Relaxed structures from a DFT study of Cu on Al's site paired with one Al vacancy in Cu3Al (Pmmn)

They can include metastable forms and reference structures, such as a clean host or a free molecule. Learned potentials proposed many of the starting structures, and made any amorphous part.

A periodic cell (Al30Cu97), relaxed in r2SCAN:
127
Lattice="8.3747 0 8.9542 8.3747 0 -8.9542 8.3747 10.2772 0" pbc="T T T"
Cu 10.474 2.563 -7.452
Al 14.653 7.724 -7.452
Cu 8.368 2.552 -6.001
Cu 12.551 2.57 -5.976
Al 12.556 5.135 -5.984
Cu 12.552 7.711 -5.959
Cu 16.75 7.725 -5.979
Cu 16.755 10.271 -5.982
Cu 6.28 1.282 -5.215
Cu 10.462 1.282 -5.233
Cu 10.462 3.852 -5.226
Cu 14.654 3.863 -5.21
Cu 10.464 6.426 -5.193
Cu 14.656 6.424 -5.215
Cu 14.655 9.011 -5.217
Cu 18.837 8.999 -5.231
Cu 8.375 1.278 -3.776
Cu 8.373 3.842 -3.756
Cu 16.752 6.431 -3.752
Cu 16.752 8.995 -3.762
Cu 12.558 1.293 -3.749
Cu 12.557 3.852 -3.748
Cu 12.556 6.428 -3.746
Cu 12.545 8.987 -3.72
Cu 6.284 0.003 -2.998
Cu 10.462 -0.001 -3.013
Al 6.281 2.568 -2.977
Al 10.465 2.568 -2.988
Al 14.656 2.569 -2.972
Cu 10.464 5.138 -2.985
Cu 14.651 5.148 -2.986
Al 14.658 7.716 -2.985
Al 18.842 7.706 -2.981
Al 10.466 7.74 -2.932
Cu 16.76 2.541 -1.502
Cu 4.182 2.561 -1.483
Cu 8.375 2.566 -1.503
Cu 12.557 2.568 -1.493
Al 8.373 5.149 -1.505
Al 12.559 5.14 -1.502
Al 16.75 5.118 -1.504
Cu 8.39 7.733 -1.478
Cu 12.557 7.705 -1.484
Cu 16.748 7.702 -1.497
Cu 20.937 7.709 -1.493
Al 12.535 10.249 -1.487
Al 16.745 10.273 -1.508
Al 20.936 10.274 -1.507
Cu 2.108 1.27 -0.745
Cu 6.283 1.279 -0.741
Cu 10.465 1.271 -0.746
Cu 14.664 1.286 -0.725
Cu 10.459 3.843 -0.74
Cu 18.842 3.85 -0.718
Cu 6.281 3.859 -0.733
Cu 14.65 3.858 -0.733
Cu 6.275 6.425 -0.731
Cu 10.468 6.425 -0.74
Cu 14.663 6.415 -0.736
Cu 18.839 6.411 -0.732
Cu 14.65 8.995 -0.739
Cu 18.84 8.991 -0.741
Cu 23.048 9.005 -0.734
Al 16.815 1.243 0.715
Cu 4.171 1.28 0.728
Cu 8.379 1.293 0.73
Cu 12.55 1.289 0.733
Cu 4.181 3.842 0.734
Cu 16.741 3.828 0.727
Cu 8.371 3.855 0.724
Cu 12.541 3.862 0.725
Cu 8.379 6.443 0.714
Cu 12.554 6.445 0.722
Cu 16.752 6.417 0.731
Cu 20.931 6.426 0.735
Cu 8.392 8.993 0.733
Cu 12.563 8.991 0.73
Cu 16.751 8.982 0.73
Cu 20.936 8.988 0.731
Cu 6.295 0.006 1.484
Cu 14.665 0.02 1.491
Al 6.277 2.571 1.499
Al 10.462 2.578 1.497
Al 14.592 2.602 1.523
Cu 6.284 5.147 1.487
Cu 10.46 5.148 1.48
Cu 14.648 5.149 1.488
Cu 18.838 5.116 1.498
Al 10.468 7.732 1.453
Al 14.665 7.708 1.5
Al 18.839 7.693 1.502
Cu 10.486 10.266 1.475
Cu 18.839 10.273 1.483
Al 4.201 0.011 2.968
Cu 8.372 2.57 2.987
Cu 12.539 2.569 3.002
Al 8.374 5.149 2.96
Al 12.556 5.143 2.967
Al 16.746 5.125 2.963
Cu 12.562 7.716 2.981
Cu 16.754 7.704 2.994
Al 16.753 10.273 2.981
Al 20.924 10.274 2.982
Cu 6.287 1.288 3.744
Cu 10.459 1.283 3.731
Cu 10.462 3.866 3.748
Cu 10.464 6.426 3.731
Cu 14.655 6.421 3.749
Cu 14.664 9.001 3.742
Cu 18.836 8.995 3.75
Cu 14.65 3.865 3.752
Cu 8.377 1.283 5.223
Cu 12.56 1.286 5.22
Cu 8.371 3.857 5.199
Cu 12.559 3.853 5.216
Cu 12.557 6.426 5.207
Cu 16.752 6.422 5.207
Cu 12.558 8.99 5.2
Cu 16.758 8.985 5.237
Cu 6.288 0.003 5.972
Cu 10.459 0.012 5.97
Al 10.465 2.568 5.973
Cu 10.463 5.136 5.969
Cu 14.658 5.146 5.977
Al 14.657 7.719 5.982
Cu 16.774 10.265 7.44
Al 12.556 5.133 7.456

A periodic cell (Al30Cu97), relaxed in r2SCAN:
127
Lattice="8.3747 0 8.9542 8.3747 0 -8.9542 8.3747 10.2772 0" pbc="T T T"
Al 14.654 7.722 -7.453
Cu 10.466 2.558 -7.45
Cu 8.365 2.538 -6.011
Cu 12.554 2.568 -5.973
Al 12.554 5.131 -5.981
Cu 12.553 7.708 -5.968
Cu 16.748 7.713 -5.954
Cu 16.754 10.27 -5.982
Cu 6.282 1.277 -5.221
Cu 10.459 1.274 -5.236
Cu 10.462 3.842 -5.231
Cu 14.657 3.859 -5.206
Cu 10.458 6.419 -5.202
Cu 14.65 6.423 -5.212
Cu 14.665 9.01 -5.227
Cu 18.833 8.999 -5.216
Cu 8.375 1.277 -3.775
Cu 8.373 3.842 -3.763
Cu 16.75 8.997 -3.751
Cu 12.557 1.291 -3.747
Cu 12.558 3.848 -3.747
Cu 12.553 6.432 -3.747
Cu 16.749 6.425 -3.741
Cu 12.563 8.989 -3.749
Cu 6.285 0.002 -2.999
Cu 10.466 0.003 -3.005
Al 6.288 2.571 -2.981
Al 10.462 2.569 -2.99
Al 14.66 2.559 -2.97
Cu 10.464 5.14 -2.995
Cu 14.649 5.138 -2.987
Al 10.457 7.726 -2.964
Al 14.658 7.71 -2.985
Al 18.841 7.707 -2.976
Al 4.187 0 -1.504
Al 8.376 0 -1.504
Al 12.571 0.001 -1.506
Cu 16.757 2.502 -1.514
Cu 4.198 2.576 -1.487
Cu 8.375 2.569 -1.501
Cu 12.55 2.575 -1.493
Al 12.556 5.145 -1.504
Al 16.747 5.114 -1.507
Al 8.373 5.155 -1.521
Cu 12.564 7.713 -1.494
Cu 16.75 7.702 -1.49
Cu 20.933 7.709 -1.491
Cu 8.375 7.774 -1.487
Cu 2.12 1.298 -0.74
Cu 6.282 1.282 -0.738
Cu 10.468 1.28 -0.743
Cu 14.666 1.292 -0.731
Cu 18.84 3.836 -0.727
Cu 6.288 3.868 -0.731
Cu 10.457 3.868 -0.741
Cu 14.65 3.856 -0.736
Cu 6.286 6.437 -0.734
Cu 10.46 6.439 -0.734
Cu 14.658 6.415 -0.738
Cu 18.838 6.404 -0.73
Cu 10.44 9.026 -0.73
Cu 14.658 8.998 -0.741
Cu 18.844 8.994 -0.738
Cu 23.058 9.019 -0.733
Al 16.807 1.202 0.661
Cu 4.188 1.294 0.741
Cu 8.376 1.295 0.73
Cu 12.549 1.287 0.735
Cu 4.176 3.841 0.735
Cu 16.743 3.808 0.713
Cu 8.374 3.864 0.721
Cu 12.543 3.855 0.725
Cu 8.372 6.434 0.713
Cu 12.559 6.436 0.728
Cu 16.749 6.405 0.725
Cu 20.935 6.43 0.733
Cu 12.571 8.991 0.733
Cu 16.751 8.982 0.732
Cu 20.931 8.99 0.733
Cu 8.377 8.969 0.761
Cu 6.29 0.003 1.485
Cu 14.678 0.017 1.474
Al 6.286 2.577 1.503
Al 10.459 2.576 1.499
Al 14.595 2.592 1.522
Cu 6.279 5.145 1.49
Cu 10.463 5.148 1.491
Cu 14.653 5.138 1.488
Cu 18.838 5.112 1.491
Al 10.468 7.719 1.502
Al 14.663 7.704 1.498
Al 18.837 7.691 1.5
Cu 10.475 10.275 1.489
Cu 18.833 10.276 1.486
Al 4.197 0.006 2.975
Al 12.555 -0.001 2.971
Cu 8.375 2.575 2.981
Cu 12.535 2.571 3.003
Al 8.371 5.149 2.966
Al 12.56 5.142 2.974
Al 16.746 5.112 2.957
Cu 12.566 7.715 2.986
Cu 16.751 7.696 2.981
Al 16.749 10.275 2.98
Cu 6.287 1.282 3.745
Cu 10.457 1.275 3.748
Cu 10.458 3.865 3.748
Cu 10.47 6.422 3.746
Cu 14.66 6.419 3.747
Cu 14.665 8.999 3.747
Cu 18.834 8.998 3.749
Cu 14.649 3.859 3.753
Cu 8.372 1.278 5.223
Cu 12.565 1.289 5.212
Cu 8.373 3.852 5.204
Cu 12.557 3.853 5.218
Cu 12.566 6.434 5.213
Cu 16.747 6.425 5.201
Cu 12.56 8.991 5.206
Cu 16.75 8.996 5.23
Cu 6.311 0.005 5.984
Cu 10.437 0.006 5.988
Al 10.461 2.558 5.971
Cu 10.468 5.134 5.973
Cu 14.655 5.145 5.973
Al 14.666 7.727 5.987
Al 12.561 5.14 7.461

A periodic cell (Al30Cu97), relaxed in r2SCAN:
127
Lattice="8.3747 0 8.9542 8.3747 0 -8.9542 8.3747 10.2772 0" pbc="T T T"
Al 10.465 2.571 -7.448
Al 14.659 7.708 -7.449
Cu 8.367 2.546 -5.971
Cu 12.567 2.569 -5.969
Al 12.564 5.14 -5.983
Cu 12.56 7.709 -5.973
Cu 16.747 7.723 -5.972
Cu 16.745 10.272 -5.986
Cu 6.262 1.288 -5.219
Cu 10.456 1.283 -5.204
Cu 10.471 3.857 -5.202
Cu 14.661 3.857 -5.219
Cu 10.468 6.42 -5.215
Cu 14.659 6.423 -5.208
Cu 14.659 9.006 -5.214
Cu 18.833 9.005 -5.213
Cu 16.751 6.432 -3.756
Cu 12.546 8.984 -3.751
Al 8.31 1.228 -3.727
Cu 12.576 1.289 -3.749
Cu 8.378 3.821 -3.745
Cu 12.581 3.856 -3.747
Cu 12.563 6.431 -3.747
Cu 16.742 8.991 -3.732
Cu 10.437 0.014 -2.987
Cu 6.284 2.547 -2.963
Al 14.665 2.575 -2.979
Cu 10.473 5.136 -2.985
Cu 14.66 5.148 -2.985
Al 10.459 7.702 -2.981
Al 14.66 7.724 -2.975
Al 18.836 7.731 -2.975
Cu 14.641 10.268 -2.982
Al 10.528 2.584 -2.946
Al 4.182 0.007 -1.506
Al 12.56 0.001 -1.508
Cu 8.387 2.522 -1.516
Cu 4.192 2.568 -1.498
Cu 12.594 2.574 -1.476
Cu 16.748 2.574 -1.482
Al 8.378 5.117 -1.52
Al 12.567 5.144 -1.499
Al 16.752 5.16 -1.514
Cu 8.372 7.702 -1.488
Cu 12.556 7.714 -1.495
Cu 20.946 7.705 -1.495
Cu 16.749 7.769 -1.5
Cu 6.305 1.268 -0.763
Cu 6.292 3.836 -0.757
Cu 2.092 1.286 -0.734
Cu 10.46 1.275 -0.739
Cu 14.66 1.279 -0.733
Cu 10.473 3.855 -0.725
Cu 14.666 3.876 -0.73
Cu 18.84 3.868 -0.729
Cu 6.287 6.412 -0.727
Cu 10.467 6.414 -0.73
Cu 14.663 6.437 -0.737
Cu 18.838 6.434 -0.741
Cu 10.464 8.998 -0.735
Cu 14.673 9.009 -0.741
Cu 18.823 9.017 -0.749
Cu 23.03 8.995 -0.735
Cu 4.186 1.288 0.733
Cu 8.375 1.265 0.69
Cu 12.566 1.286 0.739
Cu 16.75 1.288 0.746
Cu 4.195 3.844 0.727
Cu 8.376 3.828 0.711
Cu 12.563 3.85 0.74
Cu 16.751 3.867 0.726
Cu 8.376 6.408 0.719
Cu 12.567 6.435 0.732
Cu 16.749 6.446 0.719
Cu 20.935 6.429 0.725
Cu 8.372 8.982 0.743
Cu 12.558 8.993 0.73
Cu 16.748 9.011 0.702
Cu 20.94 8.989 0.73
Cu 2.081 0.003 1.496
Cu 6.293 0.003 1.458
Cu 10.454 0.001 1.464
Cu 14.666 0.002 1.498
Al 6.29 2.557 1.484
Al 10.461 2.561 1.498
Al 14.66 2.572 1.493
Cu 6.283 5.129 1.48
Cu 10.47 5.137 1.495
Cu 14.659 5.144 1.494
Cu 18.844 5.145 1.489
Al 10.464 7.711 1.503
Al 14.661 7.719 1.497
Al 18.837 7.72 1.489
Al 4.191 -0.001 2.972
Cu 8.374 2.57 2.988
Cu 12.561 2.57 2.995
Al 8.376 5.143 2.962
Al 12.565 5.138 2.982
Al 16.75 5.124 2.973
Cu 12.564 7.709 2.986
Cu 16.748 7.699 2.992
Al 16.748 10.276 2.962
Al 20.923 10.275 2.974
Cu 6.289 1.277 3.729
Cu 10.459 1.279 3.736
Cu 10.468 3.859 3.746
Cu 10.464 6.426 3.746
Cu 14.657 6.412 3.745
Cu 14.663 8.996 3.735
Cu 18.83 8.997 3.732
Cu 14.658 3.841 3.757
Cu 8.372 1.292 5.212
Cu 12.561 1.295 5.212
Cu 12.574 3.841 5.217
Cu 8.375 3.861 5.207
Cu 12.562 6.43 5.212
Cu 16.748 6.41 5.209
Cu 12.568 8.988 5.205
Cu 16.746 8.985 5.211
Cu 10.463 0.003 5.96
Al 10.462 2.577 5.979
Cu 10.471 5.147 5.967
Cu 14.657 5.114 5.969
Al 14.661 7.694 5.974
Cu 14.658 10.276 5.962
Al 8.374 0 7.457
Al 12.567 5.13 7.451

A periodic cell (Al30Cu97), relaxed in r2SCAN:
127
Lattice="8.3747 0 8.9542 8.3747 0 -8.9542 8.3747 10.2772 0" pbc="T T T"
Al 14.655 7.711 -7.454
Cu 8.378 0.027 -5.988
Cu 8.413 2.546 -5.997
Cu 12.522 2.545 -5.998
Al 12.551 5.109 -5.989
Cu 12.562 7.697 -5.971
Cu 16.742 7.728 -5.973
Cu 6.287 1.277 -5.219
Cu 10.468 1.279 -5.166
Cu 10.468 3.831 -5.237
Cu 14.655 3.855 -5.209
Cu 10.468 6.407 -5.208
Cu 14.651 6.414 -5.213
Cu 14.665 9.005 -5.221
Cu 18.841 9.024 -5.236
Cu 8.371 1.276 -3.755
Cu 12.564 1.277 -3.755
Cu 8.379 3.836 -3.756
Cu 12.557 3.836 -3.756
Cu 12.556 6.42 -3.751
Cu 16.753 9.004 -3.767
Cu 16.743 6.434 -3.749
Cu 12.562 8.985 -3.746
Al 6.279 2.568 -2.981
Al 10.468 2.566 -2.972
Al 14.656 2.568 -2.98
Cu 10.467 5.135 -2.992
Cu 14.652 5.137 -2.987
Al 10.467 7.711 -2.969
Al 14.652 7.709 -2.981
Al 18.842 7.713 -2.981
Cu 14.658 10.275 -3.004
Cu 18.843 10.266 -2.982
Al 4.183 0.01 -1.507
Cu 4.18 2.573 -1.481
Cu 8.377 2.563 -1.492
Cu 12.559 2.564 -1.491
Cu 16.755 2.574 -1.481
Al 8.375 5.139 -1.509
Al 12.56 5.139 -1.508
Al 16.752 5.135 -1.505
Cu 8.377 7.718 -1.482
Cu 12.557 7.718 -1.481
Cu 16.747 7.707 -1.497
Cu 20.938 7.706 -1.497
Al 16.747 10.268 -1.5
Al 20.937 10.269 -1.499
Cu 2.093 1.326 -0.724
Cu 6.287 1.282 -0.744
Cu 10.467 1.271 -0.733
Cu 14.648 1.281 -0.744
Cu 18.842 3.844 -0.717
Cu 6.285 3.857 -0.733
Cu 10.467 3.859 -0.736
Cu 14.651 3.857 -0.733
Cu 6.276 6.418 -0.731
Cu 10.467 6.426 -0.729
Cu 14.659 6.419 -0.731
Cu 18.843 6.403 -0.727
Cu 10.467 9.023 -0.702
Cu 14.643 9.002 -0.733
Cu 18.842 8.98 -0.729
Cu 23.04 9.001 -0.733
Cu 4.197 1.309 0.721
Cu 8.372 1.283 0.735
Cu 12.563 1.283 0.735
Cu 16.737 1.31 0.722
Cu 4.17 3.842 0.726
Cu 8.375 3.845 0.734
Cu 12.561 3.846 0.734
Cu 16.766 3.842 0.727
Cu 8.372 6.427 0.723
Cu 12.563 6.428 0.724
Cu 16.757 6.413 0.735
Cu 20.929 6.413 0.735
Cu 16.749 8.977 0.729
Cu 20.935 8.976 0.729
Cu 8.389 9.007 0.758
Cu 12.545 9.007 0.758
Cu 6.275 0 1.493
Cu 14.66 0 1.493
Al 2.091 0.219 1.533
Al 6.28 2.569 1.507
Al 10.468 2.566 1.5
Al 14.655 2.569 1.507
Cu 6.285 5.139 1.495
Cu 10.468 5.136 1.49
Cu 14.65 5.14 1.495
Cu 18.843 5.078 1.494
Al 10.467 7.691 1.507
Al 14.655 7.712 1.501
Al 18.842 7.688 1.509
Cu 18.843 10.267 1.487
Cu 4.181 0.026 2.964
Cu 8.375 2.567 2.989
Cu 12.56 2.567 2.989
Al 8.377 5.15 2.976
Al 12.558 5.15 2.976
Al 16.759 5.109 2.965
Cu 12.566 7.728 2.982
Cu 16.748 7.697 2.984
Al 16.753 10.269 2.974
Al 20.931 10.269 2.974
Cu 6.273 1.276 3.735
Cu 10.467 1.274 3.739
Cu 10.467 3.864 3.737
Cu 14.655 3.855 3.744
Cu 10.467 6.441 3.738
Cu 14.658 6.414 3.742
Cu 14.643 9.004 3.733
Cu 18.842 8.985 3.744
Cu 8.377 1.291 5.211
Cu 12.558 1.29 5.211
Cu 8.377 3.852 5.212
Cu 12.558 3.852 5.211
Cu 12.566 6.434 5.205
Cu 16.754 6.42 5.203
Cu 12.557 9.005 5.187
Cu 16.748 8.986 5.208
Cu 10.468 5.15 5.949
Cu 10.467 0 5.97
Al 10.468 2.576 5.968
Cu 14.658 5.137 5.967
Al 14.657 7.709 5.973
Cu 14.651 10.275 5.951
Al 8.377 0.01 7.448
Al 12.558 5.134 7.449

A periodic cell (Al30Cu97), relaxed in r2SCAN:
127
Lattice="8.3747 0 8.9542 8.3747 0 -8.9542 8.3747 10.2772 0" pbc="T T T"
Cu 10.46 2.562 -7.456
Al 14.657 7.742 -7.444
Al 8.317 2.481 -6.036
Cu 12.544 2.569 -5.977
Al 12.562 5.138 -5.982
Cu 12.556 7.714 -5.976
Cu 16.753 7.719 -5.974
Cu 16.738 10.267 -5.992
Cu 6.268 1.262 -5.205
Cu 10.465 1.271 -5.223
Cu 10.454 3.852 -5.237
Cu 14.651 3.861 -5.215
Cu 10.469 6.425 -5.205
Cu 14.657 6.431 -5.218
Cu 14.66 9.001 -5.21
Cu 18.832 9.001 -5.214
Cu 8.371 1.258 -3.757
Cu 8.372 3.841 -3.773
Cu 12.56 6.425 -3.75
Cu 12.564 8.991 -3.754
Cu 16.746 8.991 -3.758
Cu 12.562 1.293 -3.743
Cu 12.556 3.848 -3.745
Cu 16.751 6.427 -3.747
Al 6.279 2.568 -2.979
Al 10.468 2.567 -2.983
Al 14.65 2.573 -2.973
Cu 10.463 5.136 -2.998
Cu 14.653 5.139 -2.999
Al 10.468 7.712 -2.974
Al 14.655 7.702 -2.973
Al 18.844 7.706 -2.979
Cu 14.656 10.267 -2.982
Cu 18.84 10.276 -3.001
Al 12.567 0.01 -1.501
Cu 4.188 2.572 -1.48
Cu 8.37 2.567 -1.511
Cu 12.571 2.572 -1.472
Cu 16.743 2.57 -1.47
Al 8.371 5.144 -1.509
Al 12.564 5.132 -1.501
Al 16.744 5.126 -1.5
Cu 8.375 7.723 -1.478
Cu 12.559 7.705 -1.494
Cu 16.751 7.698 -1.493
Cu 20.936 7.714 -1.493
Al 12.563 10.275 -1.5
Al 16.747 10.267 -1.494
Cu 2.101 1.295 -0.73
Cu 6.281 1.278 -0.735
Cu 10.466 1.283 -0.742
Cu 14.656 1.308 -0.712
Cu 14.656 3.834 -0.709
Cu 18.846 3.843 -0.722
Cu 6.283 3.866 -0.733
Cu 10.463 3.86 -0.74
Cu 6.282 6.439 -0.726
Cu 10.468 6.421 -0.73
Cu 14.653 6.399 -0.724
Cu 18.841 6.408 -0.733
Cu 10.465 9.011 -0.729
Cu 14.656 8.982 -0.731
Cu 18.846 8.998 -0.737
Cu 23.03 9.024 -0.717
Cu 4.177 1.292 0.739
Cu 8.378 1.293 0.728
Cu 12.583 1.303 0.737
Cu 16.75 1.291 0.716
Cu 4.177 3.847 0.739
Cu 12.579 3.84 0.736
Cu 16.742 3.83 0.744
Cu 8.378 3.852 0.727
Cu 8.37 6.437 0.725
Cu 12.566 6.419 0.73
Cu 16.745 6.41 0.727
Cu 20.939 6.437 0.729
Cu 12.566 8.984 0.729
Cu 16.745 8.976 0.73
Cu 20.939 9.005 0.731
Cu 8.37 9.015 0.752
Cu 2.092 0.014 1.5
Cu 6.285 0 1.483
Cu 10.459 0.001 1.483
Cu 14.662 0.074 1.507
Al 6.283 2.574 1.499
Al 10.477 2.573 1.502
Cu 6.283 5.149 1.489
Cu 10.461 5.145 1.49
Cu 14.654 5.079 1.494
Cu 18.848 5.129 1.493
Al 10.466 7.724 1.5
Al 14.656 7.689 1.507
Al 18.84 7.702 1.495
Al 4.193 0.001 2.97
Al 8.371 0.003 2.973
Al 12.559 0.012 2.963
Cu 8.377 2.574 2.985
Cu 12.599 2.567 2.971
Al 8.372 5.147 2.974
Al 12.569 5.125 2.964
Al 16.738 5.181 2.964
Cu 12.558 7.706 2.979
Cu 16.75 7.718 2.981
Cu 6.28 1.285 3.736
Cu 10.465 1.284 3.741
Cu 10.469 3.861 3.744
Cu 14.662 3.851 3.719
Cu 10.47 6.417 3.739
Cu 14.657 8.995 3.737
Cu 18.842 9.005 3.738
Cu 14.647 6.426 3.753
Cu 8.369 1.296 5.216
Cu 12.561 1.291 5.212
Cu 8.37 3.85 5.213
Cu 12.569 3.848 5.205
Cu 12.564 6.425 5.204
Cu 16.743 6.434 5.207
Cu 12.56 8.992 5.202
Cu 16.75 8.995 5.213
Cu 6.278 0.005 5.954
Cu 10.47 0.005 5.965
Al 10.469 2.573 5.973
Cu 10.47 5.136 5.969
Cu 14.659 5.141 5.968
Al 14.654 7.718 5.989
Al 8.37 0.011 7.451
Al 12.567 5.143 7.454

A periodic cell (Al30Cu97), relaxed in r2SCAN:
127
Lattice="8.3747 0 8.9542 8.3747 0 -8.9542 8.3747 10.2772 0" pbc="T T T"
Al 14.657 7.711 -7.45
Al 10.468 2.531 -7.415
Cu 8.39 0.011 -5.985
Cu 8.387 2.546 -5.963
Cu 12.549 2.546 -5.963
Al 12.561 5.126 -5.973
Cu 12.56 7.706 -5.967
Cu 16.755 7.74 -5.968
Cu 6.293 1.278 -5.217
Cu 10.468 3.841 -5.22
Cu 14.66 3.859 -5.207
Cu 10.468 6.425 -5.204
Cu 14.657 6.424 -5.209
Cu 14.664 9.006 -5.216
Cu 18.843 9.048 -5.223
Cu 8.387 1.267 -3.77
Cu 12.548 1.267 -3.77
Cu 8.381 3.826 -3.757
Cu 12.554 3.826 -3.757
Cu 16.748 6.438 -3.751
Cu 16.758 9.013 -3.766
Cu 12.563 6.421 -3.747
Cu 12.56 8.985 -3.741
Cu 10.468 0.01 -3.023
Al 10.468 2.546 -3.029
Al 6.28 2.567 -2.978
Al 14.656 2.567 -2.978
Cu 10.468 5.13 -2.997
Cu 14.652 5.134 -2.987
Al 10.468 7.698 -2.976
Al 14.66 7.71 -2.979
Al 18.843 7.724 -2.992
Cu 14.654 10.276 -2.999
Al 4.184 0.003 -1.496
Cu 4.184 2.566 -1.477
Cu 8.375 2.563 -1.499
Cu 12.56 2.563 -1.499
Cu 16.752 2.566 -1.477
Al 8.377 5.135 -1.513
Al 12.559 5.135 -1.513
Al 16.75 5.139 -1.507
Cu 8.373 7.712 -1.483
Cu 12.563 7.712 -1.483
Cu 16.752 7.709 -1.496
Cu 20.933 7.71 -1.496
Al 16.747 10.273 -1.508
Al 20.938 10.273 -1.508
Cu 10.468 1.28 -0.755
Cu 2.093 1.281 -0.723
Cu 6.279 1.277 -0.738
Cu 14.656 1.277 -0.738
Cu 6.281 3.857 -0.729
Cu 10.468 3.856 -0.746
Cu 14.655 3.857 -0.729
Cu 18.843 3.851 -0.719
Cu 6.279 6.417 -0.732
Cu 10.468 6.423 -0.723
Cu 14.657 6.417 -0.732
Cu 18.843 6.414 -0.73
Cu 10.468 8.997 -0.74
Cu 14.653 8.996 -0.734
Cu 18.842 8.992 -0.736
Cu 23.032 8.996 -0.734
Cu 8.379 1.291 0.728
Cu 12.556 1.291 0.728
Cu 4.182 3.85 0.732
Cu 8.378 3.852 0.729
Cu 12.557 3.852 0.729
Cu 16.754 3.85 0.732
Cu 8.371 6.425 0.726
Cu 12.564 6.425 0.726
Cu 16.75 6.424 0.735
Cu 20.935 6.424 0.735
Cu 16.752 8.983 0.732
Cu 20.933 8.983 0.732
Cu 4.18 1.285 0.763
Cu 16.756 1.285 0.763
Cu 8.377 8.996 0.752
Cu 12.559 8.996 0.752
Cu 6.278 0.001 1.492
Cu 10.468 0.002 1.479
Cu 14.658 0.001 1.492
Al 6.281 2.562 1.503
Al 10.468 2.578 1.497
Al 14.655 2.562 1.503
Cu 6.277 5.133 1.498
Cu 10.468 5.147 1.493
Cu 14.658 5.132 1.498
Cu 18.843 5.13 1.506
Al 10.468 7.723 1.512
Al 14.653 7.711 1.504
Al 18.843 7.701 1.504
Cu 10.468 10.275 1.505
Cu 4.171 0.011 2.97
Al 8.379 0.003 2.974
Al 12.557 0.003 2.974
Cu 8.375 2.572 2.984
Cu 12.561 2.572 2.984
Al 16.749 5.126 2.981
Al 8.377 5.155 2.972
Al 12.559 5.155 2.972
Cu 12.555 7.74 2.986
Cu 16.75 7.706 2.987
Cu 6.268 1.278 3.737
Cu 10.468 1.285 3.74
Cu 10.468 3.865 3.747
Cu 14.65 3.859 3.747
Cu 10.468 6.426 3.745
Cu 14.653 6.424 3.745
Cu 14.647 9.006 3.738
Cu 18.843 9.001 3.741
Cu 8.373 1.293 5.211
Cu 12.562 1.293 5.211
Cu 8.377 3.855 5.209
Cu 12.559 3.855 5.209
Cu 12.562 6.438 5.204
Cu 16.747 6.421 5.207
Cu 12.552 9.013 5.189
Cu 16.75 8.985 5.213
Cu 10.468 0.002 5.963
Al 10.468 2.577 5.982
Cu 10.468 5.149 5.971
Cu 14.659 5.134 5.967
Al 14.65 7.71 5.975
Cu 14.656 10.276 5.955
Al 12.56 5.139 7.447
Al 8.377 0.003 7.458
